Relaxed structures from a DFT study of SiI3CH2CHCH2 adsorbed on Ni/Si-terminated NiSi(010) (axes b < a < c)

They can include metastable forms and reference structures, such as a clean host or a free molecule. Learned potentials proposed many of the starting structures, and made any amorphous part.

A slab (C3H5I3Ni40Si41), relaxed in rev-vdW-DF2 with the first 32 atoms held:
92
Lattice="11.2008 0 0 -5.6004 10.3126 0 0 0 25" pbc="T T F"
Ni 1.742 0.04 6
Ni 7.342 0.04 6
Si -0.473 0.931 6
Si 5.128 0.931 6
Ni 1.058 2.618 6
Ni 6.659 2.618 6
Si 3.273 3.509 6
Si 8.873 3.509 6
Ni 1.742 5.196 6
Ni 7.343 5.196 6
Si -0.473 6.087 6
Si 5.128 6.087 6
Ni 1.058 7.774 6
Ni 6.659 7.774 6
Si -2.328 8.666 6
Si 3.273 8.666 6
Si 2.328 1.647 7.682
Si 7.928 1.647 7.682
Ni -1.058 2.538 7.682
Ni 4.542 2.538 7.682
Si 0.473 4.225 7.682
Si 6.073 4.225 7.682
Ni -1.742 5.117 7.682
Ni 3.858 5.117 7.682
Si -3.273 6.803 7.682
Si 2.328 6.803 7.682
Ni -1.058 7.695 7.682
Ni 4.542 7.695 7.682
Si 0.473 9.382 7.682
Si 6.073 9.382 7.682
Ni -1.742 10.273 7.682
Ni 3.858 10.273 7.682
Ni 1.721 0.052 9.341
Si 5.167 0.987 9.307
Ni 1.054 2.629 9.325
Si 8.845 3.52 9.332
Si -0.448 6.082 9.338
Si -2.382 8.646 9.308
Ni 7.368 0.05 9.358
Si -0.48 0.908 9.358
Ni 6.664 2.661 9.367
Si 3.299 3.538 9.377
Ni 1.766 5.208 9.369
Ni 7.326 5.199 9.379
Si 5.125 6.073 9.378
Ni 1.084 7.776 9.381
Ni 6.638 7.774 9.369
Si 3.294 8.669 9.369
Ni -1.766 10.302 10.846
Si 0.402 9.402 10.947
Si 2.324 1.677 10.997
Ni -1.07 2.515 10.952
Si 0.453 4.202 11.005
Ni -1.73 5.093 11.009
Si -3.234 6.773 11.02
Ni -1.09 7.69 10.951
Si 6.056 9.388 11.048
Si 7.907 1.618 11.052
Ni 4.538 2.549 11.069
Ni 3.935 5.139 11.133
Si 2.385 6.803 11.071
Ni 4.552 7.688 11.067
Ni 3.877 10.252 11.127
Si 6.102 4.234 11.173
Ni 7.263 0.031 12.526
Ni 1.778 0.108 12.539
Ni 1.703 5.226 12.539
Ni 0.979 7.842 12.457
Ni 6.838 7.893 12.53
Si 5.105 0.794 12.619
Ni 1.034 2.655 12.568
Si 8.8 3.418 12.569
Si 3.135 3.495 12.627
Si -0.397 6.078 12.61
Si -0.398 0.943 12.695
Ni 6.665 2.584 12.697
Ni 7.418 5.27 12.699
Si 3.145 8.614 12.735
Si -2.222 8.788 12.653
Si 5.291 6.226 12.777
C 3.923 8.079 14.397
H 3.521 5.941 14.513
C 4.4 6.611 14.49
H 4.794 8.744 14.549
I -2.611 5.693 15.176
H 3.198 8.3 15.203
I 5.759 2.819 15.298
C 5.16 6.462 15.822
H 5.791 7.356 15.992
Si 6.374 5.075 16.202
H 4.434 6.446 16.656
I 6.612 4.929 18.657

A slab (C3H5I3Ni40Si41), relaxed in rev-vdW-DF2 with the first 32 atoms held:
92
Lattice="11.2008 0 0 -5.6004 10.3126 0 0 0 25" pbc="T T F"
Ni 1.742 0.04 6
Ni 7.342 0.04 6
Si -0.473 0.931 6
Si 5.128 0.931 6
Ni 1.058 2.618 6
Ni 6.659 2.618 6
Si 3.273 3.509 6
Si 8.873 3.509 6
Ni 1.742 5.196 6
Ni 7.343 5.196 6
Si -0.473 6.087 6
Si 5.128 6.087 6
Ni 1.058 7.774 6
Ni 6.659 7.774 6
Si -2.328 8.666 6
Si 3.273 8.666 6
Si 2.328 1.647 7.682
Si 7.928 1.647 7.682
Ni -1.058 2.538 7.682
Ni 4.542 2.538 7.682
Si 0.473 4.225 7.682
Si 6.073 4.225 7.682
Ni -1.742 5.117 7.682
Ni 3.858 5.117 7.682
Si -3.273 6.803 7.682
Si 2.328 6.803 7.682
Ni -1.058 7.695 7.682
Ni 4.542 7.695 7.682
Si 0.473 9.382 7.682
Si 6.073 9.382 7.682
Ni -1.742 10.273 7.682
Ni 3.858 10.273 7.682
Si 5.166 0.96 9.329
Si 3.253 3.501 9.321
Ni 1.724 5.202 9.332
Si 5.19 6.082 9.303
Ni 1.027 7.773 9.328
Si -2.345 8.643 9.348
Si 3.234 8.694 9.323
Ni 1.731 0.044 9.384
Ni 7.341 0.075 9.396
Si -0.478 0.952 9.355
Ni 1.051 2.633 9.354
Ni 6.691 2.651 9.385
Si 8.891 3.52 9.372
Ni 7.37 5.196 9.361
Si -0.504 6.074 9.379
Ni 6.666 7.787 9.36
Ni 3.869 5.123 10.881
Ni 4.519 7.689 10.921
Si 2.396 1.673 10.991
Ni 4.571 2.56 11.006
Si 0.471 4.232 11.042
Si 2.335 6.798 10.98
Si 0.432 9.314 11.006
Si 6.003 9.39 11.028
Ni -1.742 10.263 10.952
Ni 3.866 10.303 11.033
Si 7.948 1.722 11.141
Ni -1.071 2.555 11.059
Si 6.102 4.237 11.093
Ni -1.723 5.1 11.148
Si -3.305 6.733 11.08
Ni -1.105 7.66 11.063
Ni 7.327 0.02 12.485
Ni 1.719 0.112 12.481
Si 5.227 0.872 12.54
Ni 1.169 2.679 12.511
Ni 1.812 5.238 12.55
Ni 6.58 7.806 12.544
Si 5.029 6.076 12.607
Ni 1.098 7.787 12.563
Si 3.22 8.616 12.597
Si -2.47 8.69 12.606
Si -0.409 0.988 12.701
Ni 6.634 2.683 12.741
Si 3.292 3.534 12.652
Si -0.333 6.073 12.695
Si 8.833 3.536 12.821
Ni 7.233 5.251 12.754
H -0.325 3.328 14.127
C 9.941 1.406 14.377
C -1.34 2.947 14.401
H 8.949 0.937 14.483
H 10.576 1.042 15.206
I 7.646 6.347 15.152
I 6.092 2.602 15.43
C -1.612 3.498 15.82
H -0.976 4.385 16.009
Si 7.885 4.11 16.302
H -1.325 2.744 16.574
I 7.723 4.314 18.753

A slab (C3H5I3Ni40Si41), relaxed in rev-vdW-DF2 with the first 32 atoms held:
92
Lattice="11.2008 0 0 -5.6004 10.3126 0 0 0 25" pbc="T T F"
Ni 1.742 0.04 6
Ni 7.342 0.04 6
Si -0.473 0.931 6
Si 5.128 0.931 6
Ni 1.058 2.618 6
Ni 6.659 2.618 6
Si 3.273 3.509 6
Si 8.873 3.509 6
Ni 1.742 5.196 6
Ni 7.343 5.196 6
Si -0.473 6.087 6
Si 5.128 6.087 6
Ni 1.058 7.774 6
Ni 6.659 7.774 6
Si -2.328 8.666 6
Si 3.273 8.666 6
Si 2.328 1.647 7.682
Si 7.928 1.647 7.682
Ni -1.058 2.538 7.682
Ni 4.542 2.538 7.682
Si 0.473 4.225 7.682
Si 6.073 4.225 7.682
Ni -1.742 5.117 7.682
Ni 3.858 5.117 7.682
Si -3.273 6.803 7.682
Si 2.328 6.803 7.682
Ni -1.058 7.695 7.682
Ni 4.542 7.695 7.682
Si 0.473 9.382 7.682
Si 6.073 9.382 7.682
Ni -1.742 10.273 7.682
Ni 3.858 10.273 7.682
Ni 7.368 0.039 9.345
Si 5.167 0.967 9.307
Ni 1.044 2.626 9.329
Si 3.269 3.536 9.349
Si 8.86 3.521 9.338
Si -0.455 6.085 9.345
Si -2.368 8.654 9.327
Ni 1.727 0.052 9.351
Si -0.482 0.912 9.365
Ni 6.67 2.657 9.376
Ni 1.753 5.213 9.368
Ni 7.335 5.203 9.365
Si 5.131 6.087 9.365
Ni 1.081 7.779 9.392
Ni 6.647 7.779 9.368
Si 3.292 8.667 9.367
Ni 3.848 0.001 10.896
Si 7.935 1.591 11.02
Si 2.334 1.683 11
Ni -1.071 2.517 10.991
Ni 4.531 2.559 10.994
Si 0.462 4.186 11.016
Ni -1.734 5.09 11.028
Si -3.241 6.765 11.033
Ni -1.085 7.688 10.971
Si 0.404 9.421 10.972
Si 6.076 4.275 11.125
Ni 3.909 5.133 11.079
Si 2.384 6.809 11.076
Ni 4.545 7.692 11.06
Si 6.063 9.38 11.053
Ni 3.884 10.246 11.126
Ni 1.785 0.105 12.541
Ni 6.623 2.587 12.528
Ni 1.739 5.2 12.538
Ni 0.988 7.85 12.462
Ni 6.799 7.863 12.541
Ni 7.253 0.061 12.552
Ni 1.071 2.649 12.586
Si 8.738 3.42 12.581
Si 3.201 3.464 12.649
Si -0.353 6.063 12.588
Si -2.266 8.758 12.632
Si -0.378 0.941 12.689
Si 5.095 0.87 12.669
Ni 7.357 5.263 12.713
Si 3.144 8.645 12.743
Si 5.224 6.195 12.752
H 3.306 6.011 14.292
C 4.257 6.573 14.415
C 3.924 8.073 14.392
H 4.838 8.674 14.531
I -2.796 5.695 15.174
H 3.231 8.33 15.216
H 4.967 4.992 15.747
C 4.843 6.093 15.75
Si 6.486 6.704 16.455
I -4.339 9.138 16.523
H 4.126 6.318 16.564
I 6.622 5.809 18.748

A slab (C3H5I3Ni40Si41), relaxed in rev-vdW-DF2 with the first 32 atoms held:
92
Lattice="11.2008 0 0 -5.6004 10.3126 0 0 0 25" pbc="T T F"
Ni 1.742 0.04 6
Ni 7.342 0.04 6
Si -0.473 0.931 6
Si 5.128 0.931 6
Ni 1.058 2.618 6
Ni 6.659 2.618 6
Si 3.273 3.509 6
Si 8.873 3.509 6
Ni 1.742 5.196 6
Ni 7.343 5.196 6
Si -0.473 6.087 6
Si 5.128 6.087 6
Ni 1.058 7.774 6
Ni 6.659 7.774 6
Si -2.328 8.666 6
Si 3.273 8.666 6
Si 2.328 1.647 7.682
Si 7.928 1.647 7.682
Ni -1.058 2.538 7.682
Ni 4.542 2.538 7.682
Si 0.473 4.225 7.682
Si 6.073 4.225 7.682
Ni -1.742 5.117 7.682
Ni 3.858 5.117 7.682
Si -3.273 6.803 7.682
Si 2.328 6.803 7.682
Ni -1.058 7.695 7.682
Ni 4.542 7.695 7.682
Si 0.473 9.382 7.682
Si 6.073 9.382 7.682
Ni -1.742 10.273 7.682
Ni 3.858 10.273 7.682
Ni 7.367 0.039 9.334
Si -0.455 0.945 9.342
Si 5.145 0.946 9.334
Si 8.859 3.506 9.348
Si -0.435 6.086 9.327
Ni 1.076 7.791 9.349
Si -2.371 8.687 9.305
Ni 1.73 0.069 9.37
Ni 1.068 2.632 9.367
Ni 6.656 2.635 9.364
Si 3.266 3.519 9.354
Ni 1.753 5.2 9.366
Ni 7.322 5.201 9.392
Si 5.108 6.096 9.374
Ni 6.631 7.782 9.352
Si 3.303 8.649 9.38
Ni -1.072 7.724 10.919
Si 7.954 1.618 11.014
Ni -1.062 2.52 11.042
Ni 4.515 2.535 11.017
Si 0.443 4.189 11.035
Ni -1.733 5.123 10.963
Si -3.239 6.841 10.996
Si 2.341 6.809 11.039
Si 6.074 9.334 11.045
Si 0.449 9.408 10.987
Ni -1.743 10.28 10.97
Ni 3.89 10.269 11.011
Si 2.329 1.684 11.115
Si 6.013 4.236 11.066
Ni 3.866 5.125 11.075
Ni 4.521 7.667 11.153
Ni 6.665 2.618 12.516
Ni 1.654 5.258 12.527
Ni 7.375 5.262 12.487
Ni 1.014 7.846 12.52
Ni 1.775 0.025 12.558
Ni 7.317 0.073 12.562
Si -0.334 0.888 12.62
Si 5.189 0.879 12.615
Si 8.759 3.5 12.605
Si -0.485 6.144 12.589
Ni 6.716 7.784 12.59
Ni 1.079 2.698 12.715
Si 3.241 3.561 12.694
Si -2.33 8.611 12.676
Si 3.178 8.703 12.677
Si 5.211 6.043 12.828
H 2.461 6.224 14.031
H 5.199 3.33 14.252
C 4.222 3.839 14.339
C 4.427 5.348 14.515
C 3.143 6.059 14.916
H 3.717 3.384 15.209
H 5.198 5.532 15.287
H 3.332 7.086 15.279
I 0.623 3.315 15.367
Si 1.951 5.329 16.195
I 0.287 7.097 16.619
I 3.112 4.659 18.256

A slab (C3H5I3Ni40Si41), relaxed in rev-vdW-DF2 with the first 32 atoms held:
92
Lattice="11.2008 0 0 -5.6004 10.3126 0 0 0 25" pbc="T T F"
Ni 1.742 0.04 6
Ni 7.342 0.04 6
Si -0.473 0.931 6
Si 5.128 0.931 6
Ni 1.058 2.618 6
Ni 6.659 2.618 6
Si 3.273 3.509 6
Si 8.873 3.509 6
Ni 1.742 5.196 6
Ni 7.343 5.196 6
Si -0.473 6.087 6
Si 5.128 6.087 6
Ni 1.058 7.774 6
Ni 6.659 7.774 6
Si -2.328 8.666 6
Si 3.273 8.666 6
Si 2.328 1.647 7.682
Si 7.928 1.647 7.682
Ni -1.058 2.538 7.682
Ni 4.542 2.538 7.682
Si 0.473 4.225 7.682
Si 6.073 4.225 7.682
Ni -1.742 5.117 7.682
Ni 3.858 5.117 7.682
Si -3.273 6.803 7.682
Si 2.328 6.803 7.682
Ni -1.058 7.695 7.682
Ni 4.542 7.695 7.682
Si 0.473 9.382 7.682
Si 6.073 9.382 7.682
Ni -1.742 10.273 7.682
Ni 3.858 10.273 7.682
Ni 7.383 0.039 9.338
Si 5.205 0.94 9.274
Ni 1.026 2.629 9.348
Ni 6.683 2.642 9.343
Si 3.248 3.54 9.314
Si -0.445 6.078 9.335
Si -2.388 8.648 9.309
Ni 1.706 0.04 9.379
Si -0.489 0.929 9.364
Si 8.886 3.505 9.376
Ni 1.747 5.215 9.354
Ni 7.344 5.218 9.387
Si 5.118 6.119 9.368
Ni 1.093 7.778 9.389
Ni 6.63 7.793 9.375
Si 3.305 8.65 9.385
Ni -1.723 10.292 10.84
Si 2.371 1.674 10.943
Ni 4.543 2.537 10.901
Ni -1.062 7.693 10.925
Si 0.436 4.207 11.028
Si 6.06 4.2 11.012
Ni -1.731 5.125 11.016
Ni 3.889 5.117 11.043
Si 0.419 9.415 10.965
Si 7.934 1.612 11.053
Ni -1.088 2.503 11.111
Si 2.346 6.783 11.094
Si -3.243 6.861 11.071
Si 6.08 9.349 11.13
Ni 3.872 10.255 11.06
Ni 4.507 7.726 11.181
Ni 1.876 0.116 12.477
Ni 1.105 2.627 12.506
Ni 6.598 2.623 12.543
Ni 7.369 5.218 12.507
Ni 0.998 7.856 12.497
Ni 7.144 0.111 12.561
Si 3.234 3.392 12.625
Ni 1.739 5.164 12.567
Si -0.378 6.068 12.627
Si 5.32 6.111 12.566
Si -2.209 8.734 12.629
Si -0.345 0.893 12.721
Si 4.995 0.94 12.663
Si 8.752 3.471 12.671
Ni 6.804 7.848 12.769
Si 3.119 8.777 12.757
H 8.091 0.001 14.398
C 10.18 0.399 14.442
C 3.437 9.692 14.472
H 11.058 0.021 14.989
H 9.872 1.327 14.959
I 3.71 5.531 15.036
I 6.853 7.943 15.472
C 3.289 8.983 15.827
H 2.302 8.487 15.901
Si 4.497 7.603 16.281
H 3.335 9.725 16.645
I 4.471 7.286 18.727
